Relaxed structures: Fm-3m Ag(100) on P4/nmm NdSF(001)

2 cells of Ag(100) on 1 of NdSF(001), with [010] along [100]; the film is strained by −3.7% and −3.7% in the plane and +4.8% along its normal. The learned potential PET-MAD placed the film on the substrate, for up to three pairs of terminations. DFT then relaxed up to 6 Å on each side of the interface, with the rest of the substrate held and the rest of the film rigid, and the same atoms of each slab alone.

The interface (Ag12F6Nd6S6), relaxed in r2SCAN+rVV10:
30
Lattice="3.932 0 0 0 3.932 0 0 0 46.08" pbc="T T F"
S 1.971 3.931 6.913
Nd 0.006 1.96 7.867
F 1.969 1.962 9.524
F 0.007 3.928 9.526
Nd 1.966 3.93 11.165
S 0 1.966 12.063
S 1.966 0 14.115
Nd 0 1.966 14.966
F 0 0 16.538
F 1.966 1.966 16.538
Nd 1.966 0 18.11
S 0 1.966 18.961
S 1.966 0 21.013
Nd 0.001 1.967 21.865
F 0.002 0.002 23.461
F 1.968 1.966 23.461
Nd 1.969 0.002 25.029
S 0.004 1.969 25.935
Ag 1.026 1.018 28.306
Ag 2.971 3.004 28.307
Ag 2.98 1.026 30.461
Ag 1.019 2.998 30.456
Ag 1.012 1.035 32.632
Ag 2.988 2.991 32.632
Ag 2.985 1.032 34.794
Ag 1.019 2.998 34.794
Ag 1.011 1.024 36.937
Ag 2.977 2.99 36.937
Ag 2.977 1.025 39.054
Ag 1.011 2.991 39.054

The strained slab of Fm-3m Ag(100) alone (Ag12), relaxed in r2SCAN+rVV10:
12
Lattice="3.932 0 0 0 3.932 0 0 0 24" pbc="T T F"
Ag 1.026 1.034 6.67
Ag 2.992 3 6.67
Ag 2.992 1.034 8.788
Ag 1.026 3 8.788
Ag 1.028 1.035 10.93
Ag 2.994 3.001 10.93
Ag 2.997 1.037 13.07
Ag 1.031 3.003 13.07
Ag 1.023 1.029 15.213
Ag 2.989 2.995 15.213
Ag 2.989 1.03 17.33
Ag 1.023 2.996 17.33
